Relaxed structures from a DFT study of these cases:
- tricarbonyl(cycloheptatriene)molybdenum adsorbed on a full inhibitor layer of acetic acid (bound by AcOH → C2H3O2* + ½ H2; 5.6 per nm²) on bare TiN(100)
- the reaction Mo(cht)(CO)3 → C10H7MoO3* + H* (by C-H scission, on the surface's metal atoms; Mo(cht)(CO)3 = tricarbonyl(cycloheptatriene)molybdenum) at a full inhibitor layer of acetic acid (bound by AcOH → C2H3O2* + ½ H2; 5.6 per nm²) on bare TiN(100)
- the reaction [C2H3O2]* + Mo(cht)(CO)3 → [C2H3O2]Mo(cht)(CO)2* + CO (Mo(cht)(CO)3 = tricarbonyl(cycloheptatriene)molybdenum) at a full inhibitor layer of acetic acid (bound by AcOH → C2H3O2* + ½ H2; 5.6 per nm²) on bare TiN(100)
- tricarbonyl(cycloheptatriene)molybdenum adsorbed on a full inhibitor layer of acetic acid (bound by AcOH → C2H3O2* + ½ H2; 5.6 per nm²), less one molecule per cell, on bare TiN(100)
- the reaction Mo(cht)(CO)3 → Mo(cht)(CO)2* + CO* (Mo(cht)(CO)3 = tricarbonyl(cycloheptatriene)molybdenum) at a full inhibitor layer of acetic acid (bound by AcOH → C2H3O2* + ½ H2; 5.6 per nm²), less one molecule per cell, on bare TiN(100)
- the reaction Mo(cht)(CO)3 → C10H7MoO3* + H* (by C-H scission, on the surface's metal atoms; Mo(cht)(CO)3 = tricarbonyl(cycloheptatriene)molybdenum) at a full inhibitor layer of acetic acid (bound by AcOH → C2H3O2* + ½ H2; 5.6 per nm²), less one molecule per cell, on bare TiN(100)
- the reaction [C2H3O2]* + Mo(cht)(CO)3 → [C2H3O2]Mo(cht)(CO)2* + CO (Mo(cht)(CO)3 = tricarbonyl(cycloheptatriene)molybdenum) at a full inhibitor layer of acetic acid (bound by AcOH → C2H3O2* + ½ H2; 5.6 per nm²), less one molecule per cell, on bare TiN(100)

They can include metastable forms and reference structures, such as a clean host or a free molecule. Learned potentials proposed many of the starting structures, and made any amorphous part.

A slab (C28H35MoN80O21Ti80), relaxed in r2SCAN+rVV10 with the first 80 atoms held:
245
Lattice="13.3585 0 0 0 13.3585 0 0 0 30" pbc="T T F"
N 0 0 6
N 6.679 0 6
Ti 4.676 0.668 6
Ti 11.355 0.668 6
N 2.672 1.336 6
N 9.351 1.336 6
Ti 0.668 2.004 6
Ti 7.347 2.004 6
N 5.343 2.672 6
N 12.023 2.672 6
Ti 3.34 3.34 6
Ti 10.019 3.34 6
N 1.336 4.008 6
N 8.015 4.008 6
Ti 6.011 4.676 6
Ti 12.691 4.676 6
N 4.008 5.343 6
N 10.687 5.343 6
Ti 2.004 6.011 6
Ti 8.683 6.011 6
N 0 6.679 6
N 6.679 6.679 6
Ti 4.676 7.347 6
Ti 11.355 7.347 6
N 2.672 8.015 6
N 9.351 8.015 6
Ti 0.668 8.683 6
Ti 7.347 8.683 6
N 5.343 9.351 6
N 12.023 9.351 6
Ti 3.34 10.019 6
Ti 10.019 10.019 6
N 1.336 10.687 6
N 8.015 10.687 6
Ti 6.011 11.355 6
Ti 12.691 11.355 6
N 4.008 12.023 6
N 10.687 12.023 6
Ti 2.004 12.691 6
Ti 8.683 12.691 6
Ti 0 0 8.112
Ti 6.679 0 8.112
N 4.676 0.668 8.112
N 11.355 0.668 8.112
Ti 2.672 1.336 8.112
Ti 9.351 1.336 8.112
N 0.668 2.004 8.112
N 7.347 2.004 8.112
Ti 5.343 2.672 8.112
Ti 12.023 2.672 8.112
N 3.34 3.34 8.112
N 10.019 3.34 8.112
Ti 1.336 4.008 8.112
Ti 8.015 4.008 8.112
N 6.011 4.676 8.112
N 12.691 4.676 8.112
Ti 4.008 5.343 8.112
Ti 10.687 5.343 8.112
N 2.004 6.011 8.112
N 8.683 6.011 8.112
Ti 0 6.679 8.112
Ti 6.679 6.679 8.112
N 4.676 7.347 8.112
N 11.355 7.347 8.112
Ti 2.672 8.015 8.112
Ti 9.351 8.015 8.112
N 0.668 8.683 8.112
N 7.347 8.683 8.112
Ti 5.343 9.351 8.112
Ti 12.023 9.351 8.112
N 3.34 10.019 8.112
N 10.019 10.019 8.112
Ti 1.336 10.687 8.112
Ti 8.015 10.687 8.112
N 6.011 11.355 8.112
N 12.691 11.355 8.112
Ti 4.008 12.023 8.112
Ti 10.687 12.023 8.112
N 2.004 12.691 8.112
N 8.683 12.691 8.112
Ti 4.674 0.667 10.218
Ti 11.369 0.658 10.244
N 9.354 1.331 10.24
Ti 0.665 2.007 10.228
Ti 7.339 2.002 10.213
N 5.342 2.672 10.238
N 12.02 2.672 10.244
Ti 3.342 3.347 10.216
Ti 10.02 3.356 10.238
Ti 6.017 4.678 10.211
Ti 12.694 4.679 10.24
Ti 2.001 6.014 10.225
Ti 8.678 6.001 10.228
Ti 11.357 7.338 10.229
Ti 4.667 7.357 10.225
Ti 0.668 8.693 10.226
Ti 7.35 8.677 10.23
Ti 3.343 10.025 10.236
Ti 10.016 10.011 10.225
Ti 6.012 11.353 10.217
Ti 12.69 11.359 10.219
Ti 2.003 12.7 10.225
Ti 8.678 12.668 10.231
N 0.003 0.002 10.257
N 2.671 1.343 10.252
N 1.336 4.009 10.259
N 8.015 4.001 10.262
N 4.008 5.349 10.252
N 10.687 5.344 10.259
N 0.002 6.683 10.261
N 6.676 6.68 10.255
N 2.668 8.022 10.26
N 9.352 8.005 10.265
N 12.021 9.35 10.255
N 5.344 9.352 10.259
N 1.34 10.694 10.256
N 8.014 10.678 10.254
N 4.007 12.025 10.255
N 10.685 12.019 10.255
N 6.681 13.355 10.251
Ti 9.355 1.322 12.224
N 6.01 4.672 12.243
N 6.014 11.356 12.248
N 4.668 0.7 12.283
N 0.653 1.995 12.292
N 7.362 1.97 12.287
Ti 5.348 2.665 12.333
Ti 12.022 2.679 12.302
N 3.365 3.359 12.282
N 12.7 4.685 12.342
N 2.017 5.993 12.293
N 8.651 5.985 12.307
N 4.658 7.379 12.285
N 11.381 7.358 12.287
N 7.36 8.643 12.297
N 0.657 8.721 12.294
N 9.993 9.992 12.286
N 12.691 11.36 12.25
N 2.034 12.716 12.289
N 11.348 0.66 12.386
Ti 2.672 1.359 12.362
N 10.001 3.33 12.364
Ti 1.35 4.008 12.374
Ti 8.002 3.981 12.388
Ti 4.013 5.346 12.355
Ti 10.672 5.333 12.371
Ti 0.006 6.677 12.377
Ti 6.674 6.666 12.365
Ti 2.661 8.033 12.374
Ti 9.346 7.987 12.385
Ti 5.344 9.36 12.369
Ti 12.026 9.362 12.357
N 3.344 10.031 12.365
Ti 1.344 10.707 12.363
Ti 8.017 10.672 12.363
Ti 4.015 12.045 12.364
Ti 10.686 12.017 12.363
N 8.682 12.686 12.368
Ti 6.682 13.35 12.357
Ti 13.352 13.355 12.368
O 5.578 2.817 14.343
O 2.555 1.681 14.393
O 1.541 3.688 14.385
O 7.602 3.792 14.43
O 4.295 5.574 14.375
O 10.601 5.666 14.374
O 6.298 6.588 14.388
O 0.311 6.885 14.387
O 9.592 7.672 14.416
O 2.323 7.886 14.396
O 5.701 9.507 14.399
O 11.825 9.647 14.392
O 7.734 10.468 14.381
O 1.237 11.049 14.381
O 10.78 11.632 14.384
O 4.319 12.271 14.394
O 0.227 13.058 14.411
O 6.347 13.245 14.389
O 12.002 2.844 14.493
C 5.21 6.246 14.935
C 10.282 6.749 14.947
C 11.152 10.562 14.947
C 2.053 2.69 14.968
C 6.532 3.372 14.96
C 1.296 7.426 14.97
C 6.748 9.931 14.964
C 0.861 12.108 14.957
C 5.299 12.829 14.963
H 10.034 0.325 15.259
C 11.507 2.796 15.548
H 8.038 1.142 16.2
H 4.491 7.701 16.235
H 11.629 7.721 16.19
C 10.003 0.446 16.336
C 4.956 6.716 16.336
C 10.839 6.979 16.316
H 9.925 9.581 16.315
H 12.033 13.175 16.336
C 6.349 3.545 16.441
C 10.713 10.335 16.364
C 1.214 12.231 16.413
C 5.2 13.044 16.447
C 2.016 2.696 16.469
C 1.203 7.563 16.462
C 6.858 9.766 16.454
H 2.286 12.058 16.508
H 4.679 0.635 16.6
H 7.396 8.831 16.636
H 5.332 3.284 16.725
H 6.58 4.57 16.721
H 11.273 6.066 16.714
H 0.546 8.413 16.668
H 1.01 2.398 16.778
H 2.184 3.703 16.847
H 4.262 6.053 16.849
H 10.31 11.24 16.805
H 0.96 13.216 16.799
C 8.836 0.908 16.896
H 2.735 1.992 16.882
H 0.749 6.674 16.898
H 5.885 6.828 16.89
H 2.177 7.764 16.899
H 5.876 9.696 16.916
H 7.439 10.582 16.882
H 4.619 12.252 16.916
H 6.189 13.114 16.895
C 11.256 0.198 16.987
H 7.061 2.916 16.977
H 10.086 7.379 16.993
H 11.525 9.931 16.969
H 0.702 11.453 16.985
Mo 10.776 2.464 17.312
C 9.582 4.052 17.296
O 8.894 4.972 17.37
C 12.165 3.665 18.005
C 11.63 0.521 18.302
C 8.495 0.8 18.361
O 12.988 4.391 18.375
H 7.512 1.242 18.53
H 12.667 0.338 18.56
H 8.42 13.104 18.663
C 9.505 1.53 19.211
C 10.846 1.2 19.292
H 9.122 2.193 19.978
H 11.411 1.603 20.126

A slab (C28H35MoN80O21Ti80), relaxed in r2SCAN+rVV10 with the first 80 atoms held:
245
Lattice="13.3585 0 0 0 13.3585 0 0 0 30" pbc="T T F"
N 0 0 6
N 6.679 0 6
Ti 4.676 0.668 6
Ti 11.355 0.668 6
N 2.672 1.336 6
N 9.351 1.336 6
Ti 0.668 2.004 6
Ti 7.347 2.004 6
N 5.343 2.672 6
N 12.023 2.672 6
Ti 3.34 3.34 6
Ti 10.019 3.34 6
N 1.336 4.008 6
N 8.015 4.008 6
Ti 6.011 4.676 6
Ti 12.691 4.676 6
N 4.008 5.343 6
N 10.687 5.343 6
Ti 2.004 6.011 6
Ti 8.683 6.011 6
N 0 6.679 6
N 6.679 6.679 6
Ti 4.676 7.347 6
Ti 11.355 7.347 6
N 2.672 8.015 6
N 9.351 8.015 6
Ti 0.668 8.683 6
Ti 7.347 8.683 6
N 5.343 9.351 6
N 12.023 9.351 6
Ti 3.34 10.019 6
Ti 10.019 10.019 6
N 1.336 10.687 6
N 8.015 10.687 6
Ti 6.011 11.355 6
Ti 12.691 11.355 6
N 4.008 12.023 6
N 10.687 12.023 6
Ti 2.004 12.691 6
Ti 8.683 12.691 6
Ti 0 0 8.112
Ti 6.679 0 8.112
N 4.676 0.668 8.112
N 11.355 0.668 8.112
Ti 2.672 1.336 8.112
Ti 9.351 1.336 8.112
N 0.668 2.004 8.112
N 7.347 2.004 8.112
Ti 5.343 2.672 8.112
Ti 12.023 2.672 8.112
N 3.34 3.34 8.112
N 10.019 3.34 8.112
Ti 1.336 4.008 8.112
Ti 8.015 4.008 8.112
N 6.011 4.676 8.112
N 12.691 4.676 8.112
Ti 4.008 5.343 8.112
Ti 10.687 5.343 8.112
N 2.004 6.011 8.112
N 8.683 6.011 8.112
Ti 0 6.679 8.112
Ti 6.679 6.679 8.112
N 4.676 7.347 8.112
N 11.355 7.347 8.112
Ti 2.672 8.015 8.112
Ti 9.351 8.015 8.112
N 0.668 8.683 8.112
N 7.347 8.683 8.112
Ti 5.343 9.351 8.112
Ti 12.023 9.351 8.112
N 3.34 10.019 8.112
N 10.019 10.019 8.112
Ti 1.336 10.687 8.112
Ti 8.015 10.687 8.112
N 6.011 11.355 8.112
N 12.691 11.355 8.112
Ti 4.008 12.023 8.112
Ti 10.687 12.023 8.112
N 2.004 12.691 8.112
N 8.683 12.691 8.112
Ti 4.674 0.667 10.218
Ti 11.37 0.658 10.247
N 9.354 1.331 10.239
Ti 0.664 2.007 10.231
Ti 7.339 2.001 10.213
N 5.342 2.672 10.239
N 12.021 2.672 10.245
Ti 3.341 3.347 10.216
Ti 10.021 3.356 10.238
Ti 6.017 4.678 10.212
Ti 12.694 4.678 10.241
Ti 2.001 6.014 10.225
Ti 8.678 6.001 10.227
Ti 11.357 7.338 10.229
Ti 4.668 7.357 10.225
Ti 0.668 8.692 10.225
Ti 7.35 8.677 10.23
Ti 3.344 10.025 10.236
Ti 10.016 10.011 10.225
Ti 6.012 11.353 10.217
Ti 12.69 11.359 10.219
Ti 2.003 12.7 10.225
Ti 8.678 12.668 10.232
N 0.003 0.002 10.26
N 2.672 1.343 10.252
N 1.336 4.009 10.259
N 8.015 4.001 10.261
N 4.008 5.349 10.252
N 10.687 5.344 10.258
N 0.002 6.682 10.26
N 6.676 6.68 10.255
N 2.669 8.021 10.259
N 9.352 8.005 10.264
N 12.021 9.35 10.255
N 5.344 9.352 10.258
N 1.34 10.693 10.253
N 8.014 10.678 10.254
N 4.007 12.025 10.255
N 10.685 12.019 10.256
N 6.681 13.355 10.252
Ti 9.355 1.322 12.222
N 6.01 4.673 12.243
N 6.013 11.357 12.248
N 4.669 0.7 12.282
N 0.653 1.994 12.295
N 7.362 1.97 12.288
Ti 5.349 2.666 12.333
Ti 12.021 2.678 12.302
N 3.366 3.359 12.284
N 12.7 4.685 12.343
N 2.017 5.993 12.294
N 8.651 5.985 12.306
N 4.658 7.38 12.285
N 11.381 7.358 12.287
N 7.359 8.644 12.298
N 0.657 8.719 12.292
N 9.993 9.992 12.287
N 12.691 11.359 12.251
N 2.034 12.715 12.29
N 11.349 0.66 12.391
Ti 2.672 1.359 12.362
N 10.001 3.33 12.363
Ti 1.349 4.008 12.375
Ti 8.004 3.983 12.385
Ti 4.013 5.346 12.356
Ti 10.673 5.334 12.371
Ti 0.007 6.677 12.377
Ti 6.674 6.666 12.365
Ti 2.661 8.033 12.374
Ti 9.346 7.987 12.384
Ti 5.343 9.36 12.369
Ti 12.026 9.362 12.357
N 3.345 10.031 12.365
Ti 1.346 10.704 12.357
Ti 8.018 10.672 12.363
Ti 4.014 12.044 12.363
Ti 10.686 12.017 12.363
N 8.682 12.686 12.37
Ti 6.682 13.349 12.359
Ti 13.354 13.353 12.372
O 5.583 2.825 14.347
O 2.556 1.681 14.393
O 1.539 3.687 14.387
O 7.605 3.804 14.426
O 4.294 5.578 14.375
O 10.598 5.668 14.373
O 6.297 6.593 14.388
O 0.308 6.891 14.387
O 9.588 7.674 14.416
O 2.322 7.891 14.395
O 5.697 9.516 14.397
O 11.826 9.645 14.394
O 7.731 10.475 14.381
O 1.241 11.027 14.374
O 10.78 11.63 14.386
O 4.306 12.287 14.393
O 0.23 13.035 14.421
O 6.337 13.253 14.389
O 11.984 2.869 14.495
C 5.207 6.254 14.934
C 10.274 6.748 14.947
C 11.153 10.561 14.949
C 2.053 2.688 14.968
C 6.533 3.393 14.957
C 1.289 7.442 14.969
C 6.739 9.95 14.964
C 0.843 12.068 14.963
C 5.272 12.869 14.958
H 10.004 0.39 15.192
C 11.477 2.834 15.545
H 8.004 1.14 16.168
H 4.494 7.722 16.223
H 11.617 7.708 16.205
H 12.022 13.24 16.231
C 9.981 0.476 16.274
C 4.949 6.733 16.331
C 10.819 6.972 16.323
H 9.902 9.605 16.312
C 6.347 3.594 16.435
C 10.714 10.334 16.366
C 1.104 12.139 16.444
C 5.154 13.164 16.427
H 4.984 0.881 16.526
C 2.017 2.69 16.469
C 1.185 7.613 16.456
C 6.832 9.813 16.458
H 0.587 8.513 16.633
H 5.309 3.412 16.709
H 6.653 4.598 16.712
H 11.242 6.055 16.722
H 7.318 8.855 16.666
H 2.024 11.605 16.673
H 1.019 2.361 16.778
H 4.247 6.078 16.844
H 10.34 11.247 16.817
H 1.162 13.175 16.773
C 11.246 0.226 16.904
C 8.812 0.903 16.853
H 2.757 2.005 16.878
H 2.154 3.7 16.852
H 0.669 6.767 16.906
H 5.877 6.839 16.89
H 2.165 7.761 16.902
H 5.844 9.804 16.913
H 7.452 10.606 16.873
H 4.322 12.625 16.873
H 6.089 12.924 16.935
H 6.999 2.911 16.982
H 10.063 7.377 16.992
H 11.514 9.899 16.964
H 0.285 11.643 16.974
Mo 10.752 2.47 17.309
C 9.566 4.063 17.379
O 8.884 4.982 17.513
C 12.158 3.645 18.009
C 11.626 0.507 18.227
C 8.482 0.759 18.317
O 12.992 4.358 18.378
H 12.668 0.331 18.47
H 7.501 1.197 18.504
H 8.407 13.056 18.592
C 10.841 1.144 19.243
C 9.498 1.467 19.18
H 9.115 2.099 19.973
H 11.407 1.522 20.089

A slab (C28H35MoN80O21Ti80), relaxed in r2SCAN+rVV10 with the first 80 atoms held:
245
Lattice="13.3585 0 0 0 13.3585 0 0 0 30" pbc="T T F"
N 0 0 6
N 6.679 0 6
Ti 4.676 0.668 6
Ti 11.355 0.668 6
N 2.672 1.336 6
N 9.351 1.336 6
Ti 0.668 2.004 6
Ti 7.347 2.004 6
N 5.343 2.672 6
N 12.023 2.672 6
Ti 3.34 3.34 6
Ti 10.019 3.34 6
N 1.336 4.008 6
N 8.015 4.008 6
Ti 6.011 4.676 6
Ti 12.691 4.676 6
N 4.008 5.343 6
N 10.687 5.343 6
Ti 2.004 6.011 6
Ti 8.683 6.011 6
N 0 6.679 6
N 6.679 6.679 6
Ti 4.676 7.347 6
Ti 11.355 7.347 6
N 2.672 8.015 6
N 9.351 8.015 6
Ti 0.668 8.683 6
Ti 7.347 8.683 6
N 5.343 9.351 6
N 12.023 9.351 6
Ti 3.34 10.019 6
Ti 10.019 10.019 6
N 1.336 10.687 6
N 8.015 10.687 6
Ti 6.011 11.355 6
Ti 12.691 11.355 6
N 4.008 12.023 6
N 10.687 12.023 6
Ti 2.004 12.691 6
Ti 8.683 12.691 6
Ti 0 0 8.112
Ti 6.679 0 8.112
N 4.676 0.668 8.112
N 11.355 0.668 8.112
Ti 2.672 1.336 8.112
Ti 9.351 1.336 8.112
N 0.668 2.004 8.112
N 7.347 2.004 8.112
Ti 5.343 2.672 8.112
Ti 12.023 2.672 8.112
N 3.34 3.34 8.112
N 10.019 3.34 8.112
Ti 1.336 4.008 8.112
Ti 8.015 4.008 8.112
N 6.011 4.676 8.112
N 12.691 4.676 8.112
Ti 4.008 5.343 8.112
Ti 10.687 5.343 8.112
N 2.004 6.011 8.112
N 8.683 6.011 8.112
Ti 0 6.679 8.112
Ti 6.679 6.679 8.112
N 4.676 7.347 8.112
N 11.355 7.347 8.112
Ti 2.672 8.015 8.112
Ti 9.351 8.015 8.112
N 0.668 8.683 8.112
N 7.347 8.683 8.112
Ti 5.343 9.351 8.112
Ti 12.023 9.351 8.112
N 3.34 10.019 8.112
N 10.019 10.019 8.112
Ti 1.336 10.687 8.112
Ti 8.015 10.687 8.112
N 6.011 11.355 8.112
N 12.691 11.355 8.112
Ti 4.008 12.023 8.112
Ti 10.687 12.023 8.112
N 2.004 12.691 8.112
N 8.683 12.691 8.112
Ti 4.676 0.667 10.214
N 9.355 1.332 10.246
Ti 7.353 1.997 10.218
N 5.345 2.671 10.236
N 12.022 2.672 10.234
Ti 3.338 3.344 10.214
Ti 6.013 4.678 10.207
N 4.007 5.349 10.25
Ti 2 6.013 10.226
Ti 8.683 5.999 10.227
N 6.677 6.678 10.25
Ti 11.361 7.341 10.229
Ti 4.668 7.357 10.221
Ti 0.667 8.693 10.225
Ti 7.349 8.674 10.224
Ti 3.343 10.021 10.23
Ti 10.015 10.011 10.223
N 1.338 10.693 10.247
Ti 6.012 11.35 10.215
Ti 12.687 11.364 10.221
Ti 2.004 12.701 10.222
Ti 8.683 12.681 10.232
N 0 0.005 10.273
Ti 11.363 0.675 10.261
N 2.668 1.342 10.252
Ti 0.65 2.009 10.253
Ti 10.033 3.338 10.268
N 1.333 4.007 10.263
N 8.017 4 10.259
Ti 12.687 4.665 10.27
N 10.688 5.34 10.268
N 0.002 6.68 10.259
N 2.668 8.019 10.258
N 9.352 8.006 10.259
N 5.344 9.351 10.256
N 12.021 9.353 10.257
N 8.014 10.681 10.253
N 4.006 12.024 10.25
N 10.685 12.023 10.256
N 6.68 13.354 10.251
N 6.008 4.673 12.236
N 6.011 11.352 12.246
N 4.669 0.695 12.273
Ti 9.339 1.309 12.305
N 0.672 1.989 12.316
N 7.345 1.97 12.274
Ti 5.345 2.672 12.327
N 3.373 3.356 12.272
N 2.022 5.995 12.291
N 8.651 5.989 12.308
N 4.66 7.375 12.288
N 11.379 7.365 12.289
N 7.358 8.644 12.288
N 0.657 8.72 12.293
N 9.992 9.998 12.286
Ti 1.344 10.693 12.345
N 12.691 11.361 12.255
N 2.034 12.713 12.29
N 8.672 12.672 12.349
N 11.356 0.65 12.379
Ti 2.669 1.353 12.362
Ti 12.009 2.682 12.363
N 9.983 3.344 12.36
Ti 1.357 4.004 12.374
Ti 8.005 3.987 12.378
N 12.71 4.705 12.357
Ti 10.668 5.347 12.388
Ti 4.018 5.354 12.352
Ti 0.01 6.681 12.374
Ti 6.674 6.665 12.354
Ti 2.666 8.03 12.372
Ti 9.341 7.995 12.371
Ti 5.343 9.356 12.367
Ti 12.018 9.371 12.363
N 3.346 10.025 12.354
Ti 8.017 10.677 12.361
Ti 4.011 12.039 12.354
Ti 10.686 12.026 12.366
Ti 0.006 13.345 12.4
Ti 6.67 13.347 12.357
O 5.612 2.765 14.345
O 2.648 1.709 14.407
O 1.694 3.747 14.393
O 7.639 3.728 14.414
O 4.336 5.526 14.379
O 10.582 5.733 14.391
O 6.344 6.538 14.374
O 0.321 6.875 14.393
O 9.569 7.735 14.413
O 2.343 7.863 14.394
O 5.712 9.472 14.395
O 11.82 9.696 14.402
O 7.741 10.442 14.379
O 1.27 10.976 14.352
O 10.786 11.693 14.386
O 4.299 12.236 14.374
O 6.328 13.206 14.387
O 9.319 1.317 14.478
C 12.09 3.163 14.477
O 0.307 13.003 14.462
C 2.343 2.814 14.944
C 6.661 3.136 14.949
C 5.308 6.1 14.95
C 10.263 6.821 14.949
C 1.325 7.385 14.97
C 6.78 9.853 14.954
C 11.194 10.645 14.959
C 0.961 12.039 14.958
C 5.299 12.746 14.956
C 9.961 1.84 15.315
O 12.439 3.808 15.398
H 3.931 3.19 16.243
H 11.592 7.838 16.185
C 2.852 3.057 16.337
C 10.82 7.077 16.318
C 6.721 2.837 16.422
C 5.211 6.316 16.433
C 6.949 9.553 16.416
C 10.868 10.497 16.418
C 1.447 12.149 16.378
C 1.279 7.46 16.47
H 7.483 8.599 16.478
H 10.072 9.754 16.488
C 5.239 12.808 16.457
H 2.07 13.043 16.451
H 7.664 2.336 16.649
H 4.789 7.315 16.575
H 2.037 11.273 16.633
H 4.559 0.261 16.73
H 5.887 2.206 16.711
Mo 11.016 2.627 16.686
H 11.274 6.177 16.724
H 0.778 8.395 16.737
H 0.369 1.183 16.777
H 2.419 3.96 16.76
C 9.669 4.076 16.813
H 10.504 11.434 16.831
H 4.819 11.882 16.85
H 4.542 5.589 16.891
H 6.199 6.293 16.891
H 0.698 6.632 16.873
H 2.284 7.479 16.886
H 5.986 9.445 16.91
H 7.555 10.319 16.896
H 6.221 13.004 16.881
H 11.907 13.08 16.853
H 2.675 2.193 16.98
H 6.706 3.767 16.99
H 10.056 7.464 16.99
H 11.725 10.126 16.98
O 8.883 4.887 17.051
H 0.615 12.256 17.075
C 12.911 1.488 17.42
C 11.815 0.609 17.469
H 0.494 3.373 17.624
H 9.752 0.16 17.697
C 10.521 0.86 18.011
C 13.022 2.791 18.008
C 10.097 2.026 18.673
C 12.129 3.467 18.8
H 9.033 2.085 18.875
H 12.351 4.511 18.993
C 10.993 2.851 19.575
H 10.398 3.653 20.011
H 11.375 2.247 20.41
